Relaxed structures: P6/mmm YSi2(10-10) on Pmc21 InGaN2(100) [wurtzite (11-20)]

2 cells of YSi2(10-10) on 1 of InGaN2(100), with [1-21-3] along [001]; the film is strained by +3.0% and −4.3% in the plane and +1.5% along its normal. The learned potential PET-MAD placed the film on the substrate, for up to three pairs of terminations. DFT then relaxed up to 6 Å on each side of the interface, with the rest of the substrate held and the rest of the film rigid, and the same atoms of each slab alone.

The strained slab of P6/mmm YSi2(10-10) alone (16 Si and 8 Y atoms), relaxed in r2SCAN+rVV10:
24
Lattice="5.4497 0 0 0 5.8485 0 0 0 25.92" pbc="T T F"
Si 5.09 1.474 6.575
Si 2.365 4.398 6.575
Y 2.366 1.474 7.718
Y 5.09 4.399 7.718
Si 5.09 1.474 8.851
Si 2.365 4.398 8.851
Si 1.003 0.012 10.054
Si 3.727 2.936 10.054
Y 3.728 0.011 11.26
Y 1.003 2.935 11.261
Si 1.004 0.01 12.354
Si 3.728 2.934 12.354
Si 5.09 1.472 13.566
Si 2.366 4.396 13.566
Y 2.366 1.471 14.675
Y 5.091 4.395 14.675
Si 5.091 1.468 15.889
Si 2.367 4.392 15.889
Si 1.011 0.013 17.116
Si 3.736 2.937 17.116
Y 3.73 0.013 18.298
Y 1.006 2.938 18.298
Si 1.003 0.016 19.399
Si 3.728 2.94 19.399

The interface (14 Ga, 14 In, 28 N, 16 Si and 8 Y atoms), relaxed in r2SCAN+rVV10:
80
Lattice="5.4497 0 0 0 5.8485 0 0 0 50.4" pbc="T T F"
N 4.89 1.085 7.119
N 2.165 4.765 7.119
In 2.839 0.889 7.227
In 0.112 4.96 7.224
Ga 0.002 1.978 8.736
N 1.946 2.096 8.729
N 4.671 3.754 8.727
Ga 2.727 3.872 8.736
In 2.729 1.014 10.436
N 4.904 1.08 10.435
In 0.004 4.834 10.435
N 2.178 4.769 10.436
Ga 0.007 1.987 12.096
N 1.951 2.085 12.096
N 4.676 3.763 12.096
Ga 2.732 3.862 12.096
In 2.726 1.012 13.767
N 4.896 1.078 13.767
In 0.001 4.837 13.767
N 2.172 4.771 13.767
Ga 0.007 1.987 15.437
N 1.951 2.085 15.437
N 4.676 3.763 15.437
Ga 2.732 3.862 15.437
In 2.726 1.012 17.108
N 4.896 1.078 17.108
In 0.001 4.837 17.108
N 2.172 4.771 17.108
Ga 0.007 1.987 18.778
N 1.951 2.085 18.778
N 4.676 3.763 18.778
Ga 2.732 3.862 18.778
In 2.726 1.012 20.449
N 4.896 1.078 20.449
In 0.001 4.837 20.449
N 2.172 4.771 20.449
Ga 0.007 1.987 22.119
N 1.951 2.085 22.119
N 4.676 3.763 22.119
Ga 2.732 3.862 22.119
In 2.726 1.012 23.79
N 4.896 1.078 23.79
In 0.001 4.837 23.79
N 2.172 4.771 23.79
Ga 0.011 1.999 25.442
Ga 2.735 3.856 25.442
N 1.954 2.083 25.47
N 4.679 3.773 25.479
In 2.72 1.005 27.133
N 4.897 1.102 27.089
N 2.166 4.759 27.086
In 5.443 4.857 27.144
Ga 5.353 1.879 28.843
Ga 2.639 3.999 28.837
N 1.991 2.035 28.907
N 4.706 3.835 28.923
Si 2.895 1.134 30.155
Si 0.144 4.671 30.224
Y 5.326 1.37 31.772
Y 2.537 4.497 31.764
Si 2.598 1.545 32.51
Si 5.252 4.323 32.628
Si 3.893 0.064 33.904
Si 1.217 2.905 33.922
Y 3.945 2.904 35.129
Y 1.21 5.79 35.107
Si 1.235 2.857 36.243
Si 3.959 5.781 36.243
Si 2.596 1.395 37.455
Si 5.321 4.319 37.455
Y 5.322 1.393 38.564
Y 2.597 4.317 38.564
Si 2.598 1.39 39.777
Si 5.322 4.314 39.777
Si 1.242 2.86 41.004
Si 3.967 5.784 41.004
Y 3.961 2.86 42.187
Y 1.237 5.784 42.187
Si 1.234 2.863 43.288
Si 3.959 5.787 43.288
